Relaxed surfaces of BSe (R-3m)

Miller indices refer to the conventional cell with roughly a = 3.2 Å, c = 20.7 Å. A slab's termination, or an adsorbate's site, needn't be the most stable one. Unless it was free, the lattice is the bulk crystal's, which may come from another functional.

A (0001) slab (4 B and 4 Se atoms), relaxed in r2SCAN+rVV10:
8
Lattice="3.2201 0 0 -1.61 2.7887 0 0 0 24.2551" pbc="T T F"
Se 0 0 6.81
B 0 1.859 7.734
B 0 1.859 9.415
Se 1.61 0.93 10.339
Se 0 1.859 13.916
B 1.61 0.93 14.84
B 1.61 0.93 16.521
Se 0 0 17.445

A (0001) slab (6 B and 6 Se atoms), relaxed in r2SCAN+rVV10 with the first 4 atoms held:
12
Lattice="3.2201 0 0 -1.61 2.7887 0 0 0 31.1186" pbc="T T F"
Se 0 1.859 13.813
B 1.61 0.93 14.721
B 1.61 0.93 16.398
Se 0 0 17.305
Se 0 0 6.7
B 0 1.859 7.624
B 0 1.859 9.305
Se 1.61 0.93 10.23
Se 1.61 0.93 20.889
B 0 0 21.813
B 0 0 23.494
Se 0 1.859 24.418
